Relaxed structures from a DFT study of these cases:
- a 2-atom Mn cluster on α-cristobalite SiO2(101) with 4.9 single silanols per nm²
- a single Mn adatom on α-cristobalite SiO2(101) with 4.9 single silanols per nm²
- a 3-atom Mn cluster on α-cristobalite SiO2(101) with 4.9 single silanols per nm²
- a 4-atom Mn cluster on α-cristobalite SiO2(101) with 4.9 single silanols per nm²
- a 5-atom Mn cluster on α-cristobalite SiO2(101) with 4.9 single silanols per nm²
- a 6-atom Mn cluster on α-cristobalite SiO2(101) with 4.9 single silanols per nm²

They can include metastable forms and reference structures, such as a clean host or a free molecule. Learned potentials proposed many of the starting structures, and made any amorphous part.

A slab (H16MnO64Si32, net moment 5 μB), relaxed in r2SCAN+rVV10 with the first 40 atoms held:
113
Lattice="12.8567 0 0 -2.0524 12.6918 0 0 0 26.8" pbc="T T F"
H 7.08 2.814 2
H 3.353 5.987 2
H -0.375 9.16 2
H 8.755 12.333 2
H 1.73 0.184 2.474
H 10.859 3.357 2.474
H 7.132 6.53 2.474
H 3.405 9.703 2.474
O 5.86 1.102 3.332
O 2.133 4.275 3.332
O 11.262 7.448 3.332
O 7.535 10.621 3.332
Si 6.589 2.542 3.355
Si 2.862 5.715 3.355
Si -0.866 8.888 3.355
Si 8.264 12.061 3.355
Si 2.254 0.294 3.843
O 9.267 0.518 3.774
Si 11.383 3.467 3.843
O 5.539 3.691 3.774
Si 7.656 6.64 3.843
O 1.812 6.864 3.774
Si 3.929 9.813 3.843
O 10.941 10.037 3.774
O 0 2.816 3.898
O 9.129 5.989 3.898
O 5.402 9.162 3.898
O 1.675 12.335 3.898
Si 5.232 0.017 4.345
O 2.383 1.84 4.29
Si 1.505 3.19 4.345
O 11.512 5.013 4.29
Si 10.634 6.363 4.345
O 7.785 8.186 4.29
Si 6.907 9.536 4.345
O 4.058 11.359 4.29
O 7.806 2.578 4.414
O 4.078 5.75 4.414
O 0.351 8.923 4.414
O 9.48 12.096 4.414
Si 5.378 4.891 4.85
Si 10.783 11.239 4.849
Si 9.106 1.718 4.85
O 10.405 2.678 4.865
O 6.68 5.847 4.867
Si 1.647 8.064 4.853
O 2.953 9.016 4.865
O -0.774 12.197 4.863
O 5.257 0.664 5.823
O 1.535 3.845 5.818
O 10.619 7.007 5.826
O 6.931 10.157 5.835
O 8.922 1.131 6.345
O 5.197 4.295 6.342
O 1.424 7.487 6.345
O 10.612 10.662 6.345
O 0.049 2.205 7.218
Si 4.602 0.416 7.273
Si 0.853 3.609 7.256
O 9.184 5.406 7.328
Si 9.982 6.824 7.294
O 5.449 8.556 7.299
Si 6.278 9.948 7.294
O 1.793 11.677 7.252
O 3.571 1.614 7.609
O -0.154 4.824 7.587
O 5.281 11.183 7.602
O 8.985 8.036 7.652
Si 9.416 1.351 7.872
Si 5.655 4.519 7.877
Si 1.942 7.676 7.869
Si -1.747 10.907 7.868
O 3.409 7.031 8.037
O 10.886 0.744 8.122
O -0.284 10.276 8.116
O 9.536 2.933 8.202
O 7.129 3.903 8.154
O 5.788 6.087 8.23
O -1.609 12.483 8.199
O 2.084 9.239 8.251
O 5.767 0.461 8.397
Si 12.433 1.141 8.352
O 2.011 3.607 8.386
Si 8.676 4.279 8.362
O 11.175 6.829 8.381
Si 4.933 7.455 8.369
O 7.432 9.969 8.425
Si 1.266 10.626 8.378
Si 3.33 2.744 8.747
Si -0.386 5.938 8.743
O 8.36 0.608 8.844
O 4.605 3.741 8.829
O 0.908 6.902 8.849
Si 8.792 9.168 8.813
O 10.044 10.188 8.832
Si 5.04 12.296 8.755
O -0.207 1.808 9.822
O 5.133 8.106 9.844
O 1.486 11.287 9.849
O 8.878 4.849 9.909
O -0.791 5.207 10.143
H 0.688 1.746 10.182
O 2.977 2.048 10.174
H 9.801 5.026 10.167
H 2.382 11.223 10.207
O 4.694 11.588 10.178
O 8.72 8.548 10.297
H 3.435 1.235 10.41
H -0.371 4.367 10.352
H 5.205 10.814 10.435
H 5.469 7.508 10.536
H 7.97 7.988 10.558
Mn 7.31 5.464 11.406

A slab (H16MnO64Si32, net moment 5 μB), relaxed in r2SCAN+rVV10 with the first 40 atoms held:
113
Lattice="12.8567 0 0 -2.0524 12.6918 0 0 0 26.8" pbc="T T F"
H 7.08 2.814 2
H 3.353 5.987 2
H -0.375 9.16 2
H 8.755 12.333 2
H 1.73 0.184 2.474
H 10.859 3.357 2.474
H 7.132 6.53 2.474
H 3.405 9.703 2.474
O 5.86 1.102 3.332
O 2.133 4.275 3.332
O 11.262 7.448 3.332
O 7.535 10.621 3.332
Si 6.589 2.542 3.355
Si 2.862 5.715 3.355
Si -0.866 8.888 3.355
Si 8.264 12.061 3.355
Si 2.254 0.294 3.843
O 9.267 0.518 3.774
Si 11.383 3.467 3.843
O 5.539 3.691 3.774
Si 7.656 6.64 3.843
O 1.812 6.864 3.774
Si 3.929 9.813 3.843
O 10.941 10.037 3.774
O 0 2.816 3.898
O 9.129 5.989 3.898
O 5.402 9.162 3.898
O 1.675 12.335 3.898
Si 5.232 0.017 4.345
O 2.383 1.84 4.29
Si 1.505 3.19 4.345
O 11.512 5.013 4.29
Si 10.634 6.363 4.345
O 7.785 8.186 4.29
Si 6.907 9.536 4.345
O 4.058 11.359 4.29
O 7.806 2.578 4.414
O 4.078 5.75 4.414
O 0.351 8.923 4.414
O 9.48 12.096 4.414
Si 5.373 4.89 4.849
Si 9.104 1.718 4.853
O 10.407 2.675 4.867
O 6.681 5.841 4.868
Si 1.653 8.066 4.852
O 2.954 9.023 4.865
Si 10.78 11.239 4.856
O -0.774 12.194 4.864
O 5.268 0.663 5.821
O 1.532 3.84 5.822
O 10.63 6.984 5.837
O 6.936 10.177 5.824
O 5.13 4.303 6.333
O 8.91 1.141 6.35
O 1.483 7.49 6.354
O 10.599 10.679 6.362
O 0.098 2.148 7.216
O 5.552 8.467 7.248
O 1.786 11.662 7.221
Si 4.609 0.394 7.263
Si 0.884 3.563 7.266
O 9.219 5.345 7.332
Si 10.006 6.761 7.309
Si 6.294 9.907 7.276
O 3.576 1.584 7.611
O -0.146 4.753 7.64
O 5.246 11.09 7.62
O 9.012 7.974 7.679
Si 9.4 1.327 7.883
Si 5.662 4.47 7.85
Si 1.996 7.697 7.878
Si -1.759 10.882 7.893
O 7.127 3.806 7.984
O 10.883 0.728 8.096
O 3.466 7.081 8.111
O -0.286 10.263 8.11
O 5.825 6.026 8.249
O 9.505 2.887 8.296
O 2.099 9.259 8.268
O -1.635 12.448 8.284
O 5.771 0.412 8.39
Si 12.421 1.123 8.361
O 2.045 3.581 8.39
Si 8.634 4.247 8.366
O 11.217 6.78 8.385
Si 5.021 7.422 8.376
O 7.456 9.96 8.396
Si 1.26 10.634 8.367
Si -0.321 5.925 8.737
O 8.367 0.521 8.832
Si 3.357 2.708 8.758
O 4.637 3.695 8.837
O 0.954 6.903 8.831
Si 8.779 9.121 8.809
Si 5.031 12.23 8.753
O 10.059 10.111 8.856
O -0.257 1.857 9.809
O 8.757 4.942 9.829
O 5.246 8.079 9.847
O 1.474 11.333 9.824
H 0.624 1.797 10.203
O 3.004 1.997 10.177
O -0.571 5.237 10.219
H 6.145 8.033 10.203
H 2.363 11.255 10.196
O 4.671 11.543 10.184
H 3.363 1.117 10.338
H -0.545 4.267 10.251
O 8.408 8.491 10.253
H 5.131 10.733 10.425
H 8.505 4.453 10.617
H 9.08 7.967 10.735
Mn 10.961 6.201 11.819

A slab (H16MnO64Si32, net moment 5 μB), relaxed in r2SCAN+rVV10 with the first 40 atoms held:
113
Lattice="12.8567 0 0 -2.0524 12.6918 0 0 0 26.8" pbc="T T F"
H 7.08 2.814 2
H 3.353 5.987 2
H -0.375 9.16 2
H 8.755 12.333 2
H 1.73 0.184 2.474
H 10.859 3.357 2.474
H 7.132 6.53 2.474
H 3.405 9.703 2.474
O 5.86 1.102 3.332
O 2.133 4.275 3.332
O 11.262 7.448 3.332
O 7.535 10.621 3.332
Si 6.589 2.542 3.355
Si 2.862 5.715 3.355
Si -0.866 8.888 3.355
Si 8.264 12.061 3.355
Si 2.254 0.294 3.843
O 9.267 0.518 3.774
Si 11.383 3.467 3.843
O 5.539 3.691 3.774
Si 7.656 6.64 3.843
O 1.812 6.864 3.774
Si 3.929 9.813 3.843
O 10.941 10.037 3.774
O 0 2.816 3.898
O 9.129 5.989 3.898
O 5.402 9.162 3.898
O 1.675 12.335 3.898
Si 5.232 0.017 4.345
O 2.383 1.84 4.29
Si 1.505 3.19 4.345
O 11.512 5.013 4.29
Si 10.634 6.363 4.345
O 7.785 8.186 4.29
Si 6.907 9.536 4.345
O 4.058 11.359 4.29
O 7.806 2.578 4.414
O 4.078 5.75 4.414
O 0.351 8.923 4.414
O 9.48 12.096 4.414
Si 9.108 1.721 4.847
O 10.408 2.678 4.864
Si 5.378 4.891 4.852
O 6.678 5.85 4.865
Si 1.65 8.064 4.852
O 2.954 9.019 4.865
Si 10.776 11.237 4.851
O -0.775 12.189 4.865
O 5.261 0.638 5.835
O 1.527 3.836 5.824
O 10.658 7.018 5.818
O 6.905 10.174 5.829
O 8.938 1.138 6.343
O 5.197 4.307 6.349
O 1.465 7.476 6.346
O 10.547 10.656 6.34
O 9.171 5.383 7.225
Si 4.597 0.42 7.288
O 0.112 2.167 7.26
Si 0.875 3.595 7.277
Si 9.978 6.785 7.258
O 5.461 8.571 7.32
Si 6.258 9.985 7.291
O 1.717 11.722 7.285
O 3.606 1.657 7.599
O -0.152 4.795 7.617
O 8.972 8.002 7.594
O 5.266 11.208 7.63
Si 9.443 1.392 7.861
Si 5.685 4.525 7.878
Si 1.931 7.7 7.881
Si 11.074 10.85 7.86
O -0.32 10.198 8.022
O 10.9 0.755 8.123
O 7.156 3.915 8.129
O 3.402 7.076 8.137
O 9.572 2.966 8.191
O 5.804 6.104 8.218
O 2.067 9.268 8.232
O -1.635 12.414 8.232
O 5.752 0.432 8.423
Si 12.453 1.105 8.379
O 2.042 3.631 8.399
Si 8.702 4.315 8.356
O 11.136 6.783 8.387
Si 4.944 7.455 8.37
O 7.441 10.003 8.394
Si 1.201 10.628 8.368
Si 8.747 9.119 8.747
O 8.375 0.665 8.829
Si 3.364 2.766 8.755
O 4.633 3.77 8.846
Si -0.395 5.93 8.75
O 0.877 6.925 8.831
O 10.036 10.089 8.845
Si 5.066 12.339 8.781
O 8.928 4.966 9.83
O 1.367 11.294 9.837
O -0.184 1.744 9.858
O 5.144 8.043 9.903
H 0.718 1.703 10.204
O 3.019 2.042 10.171
H 9.83 4.918 10.176
O -0.759 5.244 10.18
H 6.069 8.139 10.192
O 8.356 8.405 10.159
O 4.883 11.664 10.245
H 3.47 1.215 10.377
H 8.81 7.592 10.402
H -0.245 4.484 10.469
H 1.784 10.731 10.518
H 5.641 11.659 10.834
Mn 3.698 8.914 11.48

A slab (H16MnO64Si32, net moment 5 μB), relaxed in r2SCAN+rVV10 with the first 40 atoms held:
113
Lattice="12.8567 0 0 -2.0524 12.6918 0 0 0 26.8" pbc="T T F"
H 7.08 2.814 2
H 3.353 5.987 2
H -0.375 9.16 2
H 8.755 12.333 2
H 1.73 0.184 2.474
H 10.859 3.357 2.474
H 7.132 6.53 2.474
H 3.405 9.703 2.474
O 5.86 1.102 3.332
O 2.133 4.275 3.332
O 11.262 7.448 3.332
O 7.535 10.621 3.332
Si 6.589 2.542 3.355
Si 2.862 5.715 3.355
Si -0.866 8.888 3.355
Si 8.264 12.061 3.355
Si 2.254 0.294 3.843
O 9.267 0.518 3.774
Si 11.383 3.467 3.843
O 5.539 3.691 3.774
Si 7.656 6.64 3.843
O 1.812 6.864 3.774
Si 3.929 9.813 3.843
O 10.941 10.037 3.774
O 0 2.816 3.898
O 9.129 5.989 3.898
O 5.402 9.162 3.898
O 1.675 12.335 3.898
Si 5.232 0.017 4.345
O 2.383 1.84 4.29
Si 1.505 3.19 4.345
O 11.512 5.013 4.29
Si 10.634 6.363 4.345
O 7.785 8.186 4.29
Si 6.907 9.536 4.345
O 4.058 11.359 4.29
O 7.806 2.578 4.414
O 4.078 5.75 4.414
O 0.351 8.923 4.414
O 9.48 12.096 4.414
Si 10.781 11.239 4.85
Si 9.106 1.718 4.852
O 10.407 2.675 4.864
Si 5.378 4.891 4.852
O 6.679 5.848 4.864
Si 1.651 8.064 4.852
O 2.952 9.022 4.864
O -0.775 12.195 4.863
O 5.245 0.661 5.825
O 1.529 3.838 5.821
O 10.629 7.005 5.827
O 6.921 10.181 5.823
O 8.922 1.127 6.343
O 5.188 4.308 6.345
O 1.466 7.481 6.348
O 10.604 10.659 6.347
O 0.046 2.212 7.246
Si 4.577 0.442 7.272
Si 0.848 3.617 7.262
O 9.177 5.39 7.296
Si 9.972 6.798 7.286
O 5.454 8.545 7.258
Si 6.245 9.957 7.267
O 1.733 11.721 7.269
O 3.57 1.66 7.602
O -0.153 4.84 7.585
O 8.984 8.028 7.632
O 5.239 11.178 7.593
Si 9.402 1.362 7.873
Si 5.673 4.533 7.876
Si 1.95 7.707 7.878
Si 11.083 10.903 7.875
O 10.87 0.746 8.134
O 7.134 3.904 8.126
O 3.415 7.09 8.135
O 9.526 2.934 8.205
O 5.802 6.104 8.22
O 2.071 9.278 8.225
O -0.314 10.273 8.151
O -1.64 12.475 8.211
O 5.74 0.466 8.397
Si 12.413 1.143 8.368
O 2.005 3.634 8.395
Si 8.676 4.296 8.392
O 11.155 6.819 8.393
Si 4.962 7.472 8.377
O 7.403 9.984 8.396
Si 1.236 10.649 8.384
Si 3.335 2.785 8.747
Si -0.385 5.952 8.741
Si 5.015 12.3 8.743
O 8.342 0.598 8.831
O 4.607 3.778 8.834
O 0.891 6.944 8.838
Si 8.744 9.162 8.768
O 10.015 10.163 8.838
O -0.216 1.789 9.845
O 8.864 4.886 9.889
O 5.187 8.111 9.857
O 1.463 11.278 9.869
H 0.687 1.738 10.187
O 2.982 2.085 10.175
H 9.767 4.939 10.225
O -0.728 5.235 10.162
H 6.077 8.03 10.222
O 8.401 8.515 10.217
H 2.371 11.246 10.201
O 4.663 11.593 10.168
H 3.498 1.322 10.448
H -0.275 4.414 10.379
H 5.162 10.812 10.422
H 9.111 8.079 10.706
Mn -0.886 8.705 11.657

A slab (H16MnO64Si32, net moment 5 μB), relaxed in r2SCAN+rVV10 with the first 40 atoms held:
113
Lattice="12.8567 0 0 -2.0524 12.6918 0 0 0 26.8" pbc="T T F"
H 7.08 2.814 2
H 3.353 5.987 2
H -0.375 9.16 2
H 8.755 12.333 2
H 1.73 0.184 2.474
H 10.859 3.357 2.474
H 7.132 6.53 2.474
H 3.405 9.703 2.474
O 5.86 1.102 3.332
O 2.133 4.275 3.332
O 11.262 7.448 3.332
O 7.535 10.621 3.332
Si 6.589 2.542 3.355
Si 2.862 5.715 3.355
Si -0.866 8.888 3.355
Si 8.264 12.061 3.355
Si 2.254 0.294 3.843
O 9.267 0.518 3.774
Si 11.383 3.467 3.843
O 5.539 3.691 3.774
Si 7.656 6.64 3.843
O 1.812 6.864 3.774
Si 3.929 9.813 3.843
O 10.941 10.037 3.774
O 0 2.816 3.898
O 9.129 5.989 3.898
O 5.402 9.162 3.898
O 1.675 12.335 3.898
Si 5.232 0.017 4.345
O 2.383 1.84 4.29
Si 1.505 3.19 4.345
O 11.512 5.013 4.29
Si 10.634 6.363 4.345
O 7.785 8.186 4.29
Si 6.907 9.536 4.345
O 4.058 11.359 4.29
O 7.806 2.578 4.414
O 4.078 5.75 4.414
O 0.351 8.923 4.414
O 9.48 12.096 4.414
Si 9.106 1.718 4.85
Si 10.783 11.24 4.849
O 10.404 2.678 4.864
Si 5.378 4.892 4.851
O 6.68 5.847 4.866
Si 1.647 8.064 4.854
O 2.953 9.016 4.864
O -0.775 12.199 4.861
O 5.258 0.663 5.822
O 1.537 3.847 5.816
O 10.614 7.008 5.826
O 6.932 10.152 5.836
O 8.922 1.129 6.344
O 5.201 4.298 6.345
O 1.421 7.493 6.348
O 10.617 10.667 6.345
O 0.042 2.21 7.21
O 1.79 11.675 7.248
Si 4.6 0.413 7.27
Si 0.852 3.61 7.251
O 9.176 5.407 7.324
Si 9.976 6.825 7.293
O 5.44 8.551 7.295
Si 6.273 9.94 7.293
O 3.569 1.611 7.604
O -0.155 4.825 7.581
O 5.278 11.178 7.596
O 8.981 8.036 7.66
Si 9.409 1.35 7.872
Si 5.647 4.522 7.883
Si 1.93 7.681 7.875
Si -1.753 10.921 7.869
O 3.397 7.04 8.046
O 10.88 0.751 8.128
O -0.293 10.291 8.133
O 9.524 2.933 8.199
O 7.123 3.916 8.174
O 5.773 6.089 8.24
O -1.614 12.496 8.199
O 2.068 9.242 8.263
O 5.765 0.457 8.393
Si 12.426 1.152 8.35
O 2.007 3.603 8.383
Si 8.674 4.283 8.362
O 11.169 6.826 8.378
Si 4.921 7.459 8.377
O 7.419 9.959 8.43
Si 1.26 10.635 8.383
Si 3.326 2.738 8.743
Si -0.393 5.934 8.739
O 8.355 0.602 8.841
O 4.597 3.738 8.83
Si 8.789 9.173 8.817
O 10.028 10.207 8.824
Si 5.036 12.288 8.75
O 0.897 6.9 8.851
O -0.208 1.832 9.814
O 1.493 11.312 9.846
O 8.902 4.854 9.908
O 5.109 8.104 9.854
O -0.809 5.188 10.13
H 0.691 1.777 10.167
O 2.97 2.03 10.165
H 9.832 5.016 10.154
H 2.393 11.252 10.195
O 4.686 11.572 10.169
H -0.41 4.331 10.316
O 8.736 8.568 10.306
H 3.381 1.183 10.363
H 5.164 10.769 10.402
H 5.587 7.551 10.503
H 8.033 7.944 10.571
Mn 7.37 5.53 11.369

A slab (H16MnO64Si32, net moment 5 μB), relaxed in r2SCAN+rVV10 with the first 40 atoms held:
113
Lattice="12.8567 0 0 -2.0524 12.6918 0 0 0 26.8" pbc="T T F"
H 7.08 2.814 2
H 3.353 5.987 2
H -0.375 9.16 2
H 8.755 12.333 2
H 1.73 0.184 2.474
H 10.859 3.357 2.474
H 7.132 6.53 2.474
H 3.405 9.703 2.474
O 5.86 1.102 3.332
O 2.133 4.275 3.332
O 11.262 7.448 3.332
O 7.535 10.621 3.332
Si 6.589 2.542 3.355
Si 2.862 5.715 3.355
Si -0.866 8.888 3.355
Si 8.264 12.061 3.355
Si 2.254 0.294 3.843
O 9.267 0.518 3.774
Si 11.383 3.467 3.843
O 5.539 3.691 3.774
Si 7.656 6.64 3.843
O 1.812 6.864 3.774
Si 3.929 9.813 3.843
O 10.941 10.037 3.774
O 0 2.816 3.898
O 9.129 5.989 3.898
O 5.402 9.162 3.898
O 1.675 12.335 3.898
Si 5.232 0.017 4.345
O 2.383 1.84 4.29
Si 1.505 3.19 4.345
O 11.512 5.013 4.29
Si 10.634 6.363 4.345
O 7.785 8.186 4.29
Si 6.907 9.536 4.345
O 4.058 11.359 4.29
O 7.806 2.578 4.414
O 4.078 5.75 4.414
O 0.351 8.923 4.414
O 9.48 12.096 4.414
Si 5.373 4.891 4.848
Si 9.104 1.719 4.852
O 10.406 2.675 4.864
O 6.681 5.841 4.866
Si 1.654 8.066 4.852
O 2.953 9.023 4.863
Si 10.78 11.239 4.855
O -0.774 12.194 4.862
O 5.268 0.662 5.82
O 1.529 3.839 5.821
O 10.627 6.983 5.836
O 6.936 10.176 5.823
O 8.913 1.142 6.349
O 5.131 4.305 6.332
O 1.485 7.493 6.354
O 10.601 10.681 6.361
O 0.097 2.149 7.216
O 5.552 8.468 7.248
O 1.786 11.661 7.219
Si 4.609 0.392 7.262
Si 0.883 3.563 7.266
O 9.221 5.346 7.338
Si 10.005 6.763 7.309
Si 6.294 9.908 7.274
O 3.577 1.582 7.607
O -0.145 4.753 7.642
O 5.247 11.09 7.617
O 9.012 7.975 7.678
Si 9.399 1.327 7.882
Si 5.659 4.471 7.85
Si 1.996 7.698 7.879
Si -1.761 10.883 7.893
O 7.126 3.811 7.985
O 10.881 0.732 8.098
O 3.466 7.087 8.114
O -0.287 10.268 8.113
O 9.501 2.886 8.294
O 5.819 6.025 8.251
O 2.092 9.258 8.273
O -1.64 12.448 8.284
O 5.772 0.411 8.385
Si 12.42 1.125 8.361
O 2.046 3.58 8.386
Si 8.634 4.247 8.368
O 11.221 6.786 8.38
Si 5.021 7.425 8.377
O 7.456 9.961 8.393
Si 1.259 10.637 8.367
Si -0.323 5.927 8.735
O 8.365 0.52 8.829
Si 3.356 2.705 8.755
O 4.636 3.692 8.834
O 0.955 6.899 8.829
Si 8.777 9.121 8.809
Si 5.03 12.228 8.75
O 10.056 10.111 8.854
O -0.255 1.855 9.811
O 8.755 4.938 9.834
O 5.248 8.08 9.848
O 1.475 11.338 9.822
H 0.628 1.796 10.2
O 3.005 1.992 10.173
O -0.582 5.233 10.214
H 6.149 8.038 10.2
H 2.367 11.267 10.189
O 4.669 11.542 10.181
H 3.351 1.106 10.325
H -0.518 4.265 10.251
O 8.404 8.494 10.252
H 5.123 10.728 10.419
H 8.48 4.456 10.617
H 9.07 7.967 10.737
Mn 10.927 6.177 11.788

A slab (H16MnO64Si32, net moment 5 μB), relaxed in PBEsol with the first 40 atoms held:
113
Lattice="12.8567 0 0 -2.0524 12.6918 0 0 0 26.8" pbc="T T F"
H 7.08 2.814 2
H 3.353 5.987 2
H -0.375 9.16 2
H 8.755 12.333 2
H 1.73 0.184 2.474
H 10.859 3.357 2.474
H 7.132 6.53 2.474
H 3.405 9.703 2.474
O 5.86 1.102 3.332
O 2.133 4.275 3.332
O 11.262 7.448 3.332
O 7.535 10.621 3.332
Si 6.589 2.542 3.355
Si 2.862 5.715 3.355
Si -0.866 8.888 3.355
Si 8.264 12.061 3.355
Si 2.254 0.294 3.843
O 9.267 0.518 3.774
Si 11.383 3.467 3.843
O 5.539 3.691 3.774
Si 7.656 6.64 3.843
O 1.812 6.864 3.774
Si 3.929 9.813 3.843
O 10.941 10.037 3.774
O 0 2.816 3.898
O 9.129 5.989 3.898
O 5.402 9.162 3.898
O 1.675 12.335 3.898
Si 5.232 0.017 4.345
O 2.383 1.84 4.29
Si 1.505 3.19 4.345
O 11.512 5.013 4.29
Si 10.634 6.363 4.345
O 7.785 8.186 4.29
Si 6.907 9.536 4.345
O 4.058 11.359 4.29
O 7.806 2.578 4.414
O 4.078 5.75 4.414
O 0.351 8.923 4.414
O 9.48 12.096 4.414
Si 9.108 1.716 4.865
O 10.41 2.68 4.881
Si 5.38 4.89 4.867
O 6.687 5.848 4.882
Si 1.649 8.063 4.87
O 2.959 9.016 4.88
Si 10.787 11.24 4.863
O -0.768 12.201 4.878
O 5.263 0.663 5.83
O 1.54 3.848 5.823
O 10.607 7.004 5.837
O 6.93 10.14 5.849
O 8.926 1.133 6.371
O 5.204 4.314 6.38
O 1.418 7.51 6.381
O 10.625 10.687 6.376
O 0.02 2.208 7.215
Si 4.595 0.405 7.278
Si 0.841 3.609 7.258
O 9.149 5.408 7.347
Si 9.959 6.828 7.309
O 5.426 8.533 7.322
Si 6.265 9.927 7.31
O 1.787 11.658 7.257
O 3.548 1.604 7.597
O -0.174 4.83 7.574
O 5.259 11.171 7.596
O 8.966 8.049 7.671
Si 9.391 1.354 7.916
Si 5.624 4.526 7.938
Si 1.905 7.687 7.927
Si -1.763 10.946 7.916
O 3.375 7.045 8.12
O 10.868 0.765 8.208
O -0.303 10.316 8.213
O 9.504 2.938 8.256
O 7.102 3.925 8.259
O 5.747 6.09 8.335
O 2.045 9.246 8.346
O -1.619 12.523 8.27
O 5.755 0.469 8.413
Si 12.417 1.186 8.403
O 1.993 3.611 8.403
Si 8.661 4.3 8.421
O 11.152 6.838 8.405
Si 4.903 7.476 8.446
Si 1.257 10.66 8.441
O 7.403 9.968 8.463
Si 3.299 2.713 8.761
Si -0.423 5.917 8.759
Si 5.015 12.268 8.77
O 8.339 0.586 8.885
O 4.575 3.715 8.878
O 0.872 6.886 8.901
Si 8.777 9.175 8.852
O 10.012 10.225 8.866
O -0.181 1.915 9.849
O 5.102 8.152 9.917
O 1.534 11.386 9.884
O 8.936 4.889 9.961
O 11.978 5.125 10.126
H 0.752 1.874 10.156
O 2.906 1.966 10.165
H -0.535 4.216 10.239
H 9.897 5.034 10.171
H 2.469 11.349 10.181
O 4.627 11.527 10.177
H 3.24 1.056 10.284
O 8.731 8.57 10.347
H 5.038 10.658 10.348
H 5.675 7.624 10.537
H 8.03 7.904 10.601
Mn 7.404 5.698 11.295

A slab (H16MnO64Si32, net moment 5 μB), relaxed in rev-vdW-DF2 with the first 40 atoms held:
113
Lattice="12.8567 0 0 -2.0524 12.6918 0 0 0 26.8" pbc="T T F"
H 7.08 2.814 2
H 3.353 5.987 2
H -0.375 9.16 2
H 8.755 12.333 2
H 1.73 0.184 2.474
H 10.859 3.357 2.474
H 7.132 6.53 2.474
H 3.405 9.703 2.474
O 5.86 1.102 3.332
O 2.133 4.275 3.332
O 11.262 7.448 3.332
O 7.535 10.621 3.332
Si 6.589 2.542 3.355
Si 2.862 5.715 3.355
Si -0.866 8.888 3.355
Si 8.264 12.061 3.355
Si 2.254 0.294 3.843
O 9.267 0.518 3.774
Si 11.383 3.467 3.843
O 5.539 3.691 3.774
Si 7.656 6.64 3.843
O 1.812 6.864 3.774
Si 3.929 9.813 3.843
O 10.941 10.037 3.774
O 0 2.816 3.898
O 9.129 5.989 3.898
O 5.402 9.162 3.898
O 1.675 12.335 3.898
Si 5.232 0.017 4.345
O 2.383 1.84 4.29
Si 1.505 3.19 4.345
O 11.512 5.013 4.29
Si 10.634 6.363 4.345
O 7.785 8.186 4.29
Si 6.907 9.536 4.345
O 4.058 11.359 4.29
O 7.806 2.578 4.414
O 4.078 5.75 4.414
O 0.351 8.923 4.414
O 9.48 12.096 4.414
Si 9.106 1.714 4.87
O 10.412 2.679 4.891
Si 5.379 4.888 4.87
O 6.689 5.848 4.893
Si 1.648 8.06 4.873
O 2.961 9.017 4.891
Si 10.784 11.236 4.868
O -0.766 12.199 4.888
O 5.261 0.669 5.833
O 1.539 3.852 5.827
O 10.613 7.012 5.838
O 6.935 10.158 5.847
O 8.911 1.117 6.372
O 5.188 4.286 6.372
O 1.409 7.484 6.376
O 10.606 10.657 6.373
O 0.051 2.188 7.231
Si 4.6 0.408 7.288
Si 0.85 3.606 7.269
O 9.183 5.386 7.346
Si 9.97 6.823 7.314
O 5.45 8.528 7.315
Si 6.274 9.935 7.312
O 1.803 11.651 7.269
O 3.543 1.6 7.621
O -0.181 4.817 7.597
O 5.252 11.166 7.616
O 8.956 8.03 7.685
Si 9.419 1.326 7.908
Si 5.658 4.494 7.918
Si 1.937 7.655 7.912
Si -1.741 10.898 7.906
O 10.894 0.7 8.15
O 3.407 6.988 8.065
O 7.137 3.863 8.192
O -0.279 10.241 8.154
O 9.564 2.913 8.251
O 5.811 6.066 8.297
O 2.107 9.22 8.318
O -1.573 12.479 8.253
O 5.763 0.475 8.427
Si 12.44 1.132 8.39
O 2.006 3.622 8.417
Si 8.688 4.262 8.406
O 11.167 6.848 8.411
Si 4.932 7.435 8.409
Si 1.275 10.614 8.422
O 7.417 9.977 8.467
Si 3.315 2.726 8.78
Si -0.408 5.923 8.775
Si 5.026 12.276 8.788
O 8.365 0.578 8.896
O 4.606 3.715 8.885
O 0.904 6.876 8.906
Si 8.78 9.165 8.864
O 10.041 10.189 8.881
O -0.21 1.831 9.862
O 5.102 8.09 9.899
O 1.494 11.309 9.892
O 8.9 4.844 9.962
H 0.699 1.776 10.219
O 2.934 2.005 10.204
H 9.843 5 10.216
O 12.007 5.167 10.168
H 2.404 11.253 10.245
O 4.651 11.549 10.21
H -0.47 4.284 10.337
H 3.325 1.131 10.383
O 8.727 8.555 10.364
H 5.115 10.721 10.429
H 5.572 7.523 10.558
H 8.032 7.904 10.621
Mn 7.376 5.563 11.427
